Relaxed structures: Fm-3m Au(111) on I-42d CuAlSe2(103)

8 cells of Au(111) on 1 of CuAlSe2(103), with [10-1] along [010]; the film is strained by −0.6% and −4.1% in the plane and +3.1% along its normal. The learned potential PET-MAD placed the film on the substrate, for up to three pairs of terminations. DFT then relaxed up to 6 Å on each side of the interface, with the rest of the substrate held and the rest of the film rigid, and the same atoms of each slab alone.

The strained slab of Fm-3m Au(111) alone (Au40), relaxed in r2SCAN+rVV10:
40
Lattice="5.5753 0 0 -2.7877 10.0129 0 0 0 23.04" pbc="T T F"
Au 0.23 1.205 6.628
Au 3.018 1.205 6.628
Au 1.625 3.708 6.627
Au 4.412 3.709 6.627
Au 0.231 6.212 6.626
Au 3.018 6.212 6.627
Au -1.163 8.715 6.627
Au 1.625 8.715 6.627
Au 1.607 2.068 9.112
Au 4.395 2.068 9.112
Au 0.213 4.572 9.112
Au 3.001 4.572 9.112
Au -1.181 7.074 9.112
Au 1.607 7.075 9.112
Au -2.574 9.578 9.112
Au 0.213 9.578 9.112
Au 1.608 0.391 11.526
Au 4.396 0.391 11.526
Au 0.214 2.894 11.526
Au 3.002 2.894 11.526
Au -1.18 5.397 11.526
Au 1.608 5.397 11.526
Au 0.214 7.9 11.526
Au 3.002 7.9 11.526
Au 0.215 1.233 13.979
Au 3.002 1.233 13.979
Au 1.609 3.736 13.979
Au 4.396 3.736 13.979
Au 0.215 6.239 13.979
Au 3.002 6.239 13.979
Au -1.179 8.743 13.979
Au 1.609 8.743 13.979
Au 1.61 2.071 16.497
Au 4.398 2.071 16.497
Au 0.216 4.574 16.497
Au 3.004 4.574 16.497
Au -1.178 7.077 16.497
Au 1.61 7.077 16.497
Au -2.571 9.581 16.497
Au 0.216 9.581 16.497

The interface (Al16Au40Cu16Se32), relaxed in r2SCAN+rVV10:
104
Lattice="5.5753 0 0 -2.7877 10.0129 0 0 0 50.4" pbc="T T F"
Se 4.118 0.871 7.279
Se 1.421 7.025 8.16
Al 2.247 9.253 8.489
Se 1.452 3.224 9.185
Cu 3.148 1.113 9.373
Al 2.392 5.332 9.447
Se -1.408 9.386 9.927
Cu 0.199 7.5 10.177
Se -1.244 5.587 10.737
Al 0.033 3.53 11.047
Se 4.177 1.663 11.484
Al 2.832 9.792 11.855
Se 1.409 7.893 12.245
Cu 2.787 5.924 12.543
Se 1.382 4.021 13.008
Cu 2.788 2.099 13.392
Se 1.394 0.169 13.769
Al 0 8.27 14.158
Se -1.382 6.349 14.541
Al 0 4.428 14.925
Se 4.181 2.516 15.314
Cu 0 0.585 15.691
Se 1.382 8.677 16.074
Cu 2.788 6.756 16.458
Se 1.394 4.825 16.835
Al 2.788 2.914 17.224
Se 1.405 0.992 17.607
Al 0 9.084 17.991
Se -1.394 7.173 18.38
Cu 0 5.242 18.757
Se 4.17 3.321 19.14
Cu 0 1.4 19.524
Se 1.394 9.482 19.901
Al 2.788 7.57 20.29
Se 1.405 5.649 20.673
Al 2.788 3.728 21.057
Se 1.394 1.816 21.446
Cu 0 9.898 21.823
Se -1.405 7.977 22.206
Cu 0 6.056 22.59
Se 4.181 4.125 22.967
Al 0 2.214 23.356
Se 4.193 0.293 23.739
Al 2.788 8.384 24.123
Se 1.394 6.473 24.512
Cu 2.788 4.542 24.889
Se 1.382 2.621 25.272
Cu 2.788 0.7 25.656
Se -1.394 8.782 26.033
Al 0.049 6.901 26.498
Se -1.368 4.971 26.781
Al 0.009 3.062 27.196
Se 4.212 1.126 27.491
Cu 2.664 9.112 27.868
Se 1.338 7.253 28.506
Cu 2.763 5.343 28.631
Se 1.358 3.454 29.155
Al 2.728 1.5 29.326
Se -1.257 9.478 29.58
Se -1.52 5.822 30.593
Al 0.029 7.683 30.663
Se 4.222 1.882 31.1
Cu -0.045 4.023 31.137
Cu -2.709 10.006 31.272
Au 1.401 8.425 32.667
Au 2.918 5.987 33.015
Au 0.164 5.967 33.112
Au -1.367 8.5 33.083
Au 2.889 0.993 33.226
Au 1.522 3.49 33.231
Au 4.312 3.532 33.472
Au 0.137 0.927 33.601
Au 1.541 6.894 35.527
Au -1.239 6.882 35.626
Au 0.146 9.36 35.599
Au 2.912 4.434 35.726
Au 1.556 1.889 35.776
Au 4.303 1.857 35.806
Au 0.148 4.413 35.753
Au 2.924 9.292 35.787
Au 1.537 0.194 38.144
Au 4.325 0.194 38.144
Au 0.144 2.698 38.144
Au 2.931 2.698 38.144
Au -1.25 5.201 38.144
Au 1.537 5.201 38.144
Au 0.144 7.704 38.144
Au 2.931 7.704 38.144
Au 0.144 1.037 40.597
Au 2.932 1.037 40.597
Au 1.538 3.54 40.597
Au 4.326 3.54 40.597
Au 0.144 6.043 40.597
Au 2.932 6.043 40.597
Au -1.249 8.546 40.597
Au 1.538 8.546 40.597
Au 1.54 1.875 43.116
Au 4.327 1.875 43.116
Au 0.146 4.378 43.116
Au 2.933 4.378 43.116
Au -1.248 6.881 43.116
Au 1.539 6.881 43.116
Au 0.146 9.385 43.116
Au 2.933 9.385 43.116
